Relaxed structures: Fd-3m ZnAl2O4(110) on F-43m GaAs(110)

1 cell of ZnAl2O4(110) on 2 of GaAs(110), with [1-10] along [001]; the film is strained by −0.9% and −0.9% in the plane and +0.7% along its normal. The learned potential PET-MAD placed the film on the substrate, for up to three pairs of terminations. DFT then relaxed up to 6 Å on each side of the interface, with the rest of the substrate held and the rest of the film rigid, and the same atoms of each slab alone.

The interface (28 Al, 24 As, 24 Ga, 56 O and 14 Zn atoms), relaxed in r2SCAN+rVV10:
146
Lattice="0 5.6497 0 -7.9899 0 0 0 0 57.6" pbc="T T F"
As -4.003 1.229 6.785
As -0.008 1.229 6.785
Ga -6 2.421 7.454
Ga -2.005 2.421 7.454
Ga -3.996 0.015 8.938
Ga -0.001 0.015 8.938
As -5.995 4.246 9.038
As -2 4.246 9.038
As -3.996 1.387 11.004
As -0.001 1.387 11.004
Ga -5.992 2.811 11.036
Ga -1.998 2.811 11.036
Ga -3.995 0 13.018
Ga 0 0 13.018
As -5.992 4.237 13.018
As -1.998 4.237 13.018
As -3.995 1.412 15.015
As 0 1.412 15.015
Ga -5.992 2.825 15.015
Ga -1.998 2.825 15.015
Ga -3.995 0 17.013
Ga 0 0 17.013
As -5.992 4.237 17.013
As -1.998 4.237 17.013
As -3.995 1.412 19.01
As 0 1.412 19.01
Ga -5.992 2.825 19.01
Ga -1.998 2.825 19.01
Ga -3.995 0 21.008
Ga 0 0 21.008
As -5.992 4.237 21.008
As -1.998 4.237 21.008
As -3.995 1.412 23.005
As 0 1.412 23.005
Ga -5.992 2.825 23.005
Ga -1.998 2.825 23.005
As -5.99 4.231 24.999
As -2.005 4.224 25.029
Ga -3.998 5.647 25.002
Ga -0.002 5.636 24.981
As -7.963 1.409 26.955
As -4.01 1.412 27.012
Ga -1.983 2.789 27.028
Ga -5.997 2.878 27.042
Ga -4.178 5.445 28.829
Ga -7.93 5.499 28.809
As -1.981 4.099 29.148
As -6.048 3.994 29.198
O -0.414 0.957 30.316
O -3.964 0.815 30.63
Al -2.103 0.804 30.719
Zn -1.162 3.67 31.725
Zn -7.151 0.897 31.802
O -2.322 2.127 31.959
Al -4.227 2.179 32.038
O -5.97 2.365 32.004
O -5.977 5.062 32.04
O -2.297 5.235 32.046
Al -4.222 5.206 32.095
O -4.202 3.687 33.081
Al -6.207 3.697 33.219
O -4.008 0.886 33.307
Al -2.134 0.878 33.431
O -0.094 3.696 33.413
O -0.276 0.881 33.492
Al -0.151 5.109 34.747
Zn -5.228 0.876 34.831
O -2.048 2.146 34.796
Al -0.15 2.294 34.751
O -6.27 2.47 34.764
Zn -3.179 3.702 34.766
O -6.269 4.93 34.766
O -2.049 5.262 34.805
O -0.269 0.875 36.029
O -0.053 3.704 36.03
Al -2.158 0.877 36.199
Al -6.154 3.702 36.2
O -4.049 0.879 36.369
O -4.263 3.7 36.37
Zn -7.173 0.883 37.634
O -2.264 2.127 37.634
Al -4.156 2.289 37.634
O -6.047 2.452 37.634
Zn -1.139 3.697 37.634
O -6.057 4.963 37.634
Al -4.156 5.114 37.634
O -2.255 5.267 37.634
O -4.048 0.879 38.899
O -4.264 3.7 38.898
Al -2.159 0.877 39.07
Al -6.153 3.702 39.068
O -0.268 0.875 39.239
O -0.054 3.704 39.238
Zn -5.135 0.872 40.504
O -2.062 2.138 40.503
Al -0.161 2.289 40.504
O -6.25 2.442 40.504
Zn -3.178 3.708 40.503
O -6.259 4.952 40.503
Al -0.161 5.114 40.503
O -2.052 5.277 40.503
O -0.269 0.875 41.768
O -0.053 3.704 41.769
Al -2.158 0.877 41.938
Al -6.154 3.702 41.939
O -4.049 0.879 42.108
O -4.263 3.7 42.109
Zn -7.173 0.883 43.373
O -2.264 2.127 43.373
Al -4.156 2.289 43.373
O -6.047 2.452 43.373
Zn -1.139 3.697 43.373
O -6.057 4.963 43.373
Al -4.156 5.114 43.373
O -2.255 5.267 43.373
O -4.048 0.879 44.638
O -4.264 3.7 44.637
Al -2.159 0.877 44.809
Al -6.153 3.702 44.807
O -0.268 0.875 44.978
O -0.054 3.704 44.977
Zn -5.227 0.878 46.177
O -2.058 2.156 46.215
Al -0.136 2.276 46.249
O -6.259 2.47 46.242
O -6.257 4.934 46.243
Al -0.135 5.128 46.249
O -2.058 5.248 46.216
Zn -3.221 3.703 46.257
O -0.299 0.877 47.529
O -0.057 3.702 47.518
Al -2.144 0.877 47.572
O -4.013 0.878 47.699
Al -6.205 3.704 47.821
O -4.244 3.705 47.971
Zn -1.243 3.701 48.934
Al -4.287 2.158 48.978
O -2.352 2.194 49.044
O -6.035 2.354 49.044
O -6.036 5.054 49.046
Al -4.287 5.25 48.981
O -2.346 5.211 49.051
Zn -7.217 0.88 49.508
O -3.985 0.879 50.328
Al -2.172 0.881 50.283
O -0.587 0.893 50.83

The strained slab of Fd-3m ZnAl2O4(110) alone (28 Al, 56 O and 14 Zn atoms), relaxed in r2SCAN+rVV10:
98
Lattice="0 5.6497 0 -7.9899 0 0 0 0 34.56" pbc="T T F"
O -0.594 0.87 6.96
O -3.992 0.866 7.45
Al -2.182 0.866 7.497
Zn -7.233 0.865 8.288
O -2.354 2.178 8.741
O -6.045 2.339 8.742
O -6.045 5.041 8.741
O -2.353 5.202 8.739
Al -4.298 2.142 8.799
Zn -1.251 3.689 8.849
Al -4.299 5.237 8.797
O -4.252 3.69 9.811
Al -6.211 3.69 9.963
O -4.021 0.864 10.078
Al -2.151 0.865 10.204
O -0.301 0.864 10.249
O -0.065 3.689 10.266
Al -0.141 2.263 11.534
O -6.264 2.457 11.54
Zn -3.226 3.689 11.523
O -6.264 4.92 11.539
Al -0.141 5.114 11.534
Zn -5.229 0.864 11.606
O -2.062 2.14 11.566
O -2.063 5.239 11.565
O -0.275 0.862 12.806
O -0.06 3.691 12.807
Al -2.164 0.864 12.976
Al -6.16 3.689 12.977
O -4.055 0.866 13.146
O -4.269 3.687 13.147
Zn -7.179 0.87 14.411
O -2.271 2.113 14.411
Al -4.162 2.276 14.411
O -6.053 2.439 14.411
Zn -1.146 3.683 14.411
O -6.063 4.95 14.411
Al -4.162 5.101 14.411
O -2.261 5.253 14.411
O -4.054 0.866 15.676
O -4.27 3.687 15.676
Al -2.165 0.864 15.847
Al -6.159 3.689 15.845
O -0.274 0.862 16.016
O -0.06 3.69 16.015
Zn -5.141 0.859 17.281
O -2.068 2.125 17.281
Al -0.167 2.276 17.281
O -6.256 2.429 17.281
Zn -3.184 3.695 17.281
O -6.265 4.938 17.28
Al -0.167 5.101 17.28
O -2.058 5.264 17.28
O -0.275 0.862 18.545
O -0.06 3.691 18.546
Al -2.164 0.864 18.715
Al -6.16 3.689 18.716
O -4.055 0.866 18.885
O -4.269 3.687 18.886
O -2.271 2.113 20.15
O -6.053 2.439 20.15
Zn -7.179 0.87 20.15
Al -4.162 2.276 20.15
Zn -1.146 3.683 20.15
O -6.063 4.95 20.15
Al -4.162 5.101 20.15
O -2.261 5.253 20.15
O -4.054 0.866 21.415
O -4.27 3.687 21.415
Al -2.165 0.864 21.586
Al -6.159 3.689 21.584
O -0.274 0.862 21.755
O -0.06 3.69 21.754
Zn -5.233 0.864 22.954
O -2.064 2.142 22.992
Al -0.142 2.263 23.026
O -6.265 2.456 23.02
Zn -3.227 3.69 23.034
O -6.263 4.921 23.02
Al -0.141 5.115 23.026
O -2.064 5.235 22.993
Al -2.15 0.864 24.349
O -0.305 0.864 24.306
O -0.063 3.689 24.295
O -4.019 0.865 24.476
Al -6.211 3.691 24.598
O -4.25 3.691 24.749
Zn -1.25 3.687 25.711
Al -4.293 2.145 25.755
O -2.358 2.18 25.821
O -6.041 2.34 25.821
O -6.042 5.04 25.824
Al -4.293 5.236 25.759
O -2.352 5.197 25.828
Zn -7.223 0.867 26.285
O -3.991 0.866 27.105
Al -2.179 0.867 27.06
O -0.593 0.88 27.607
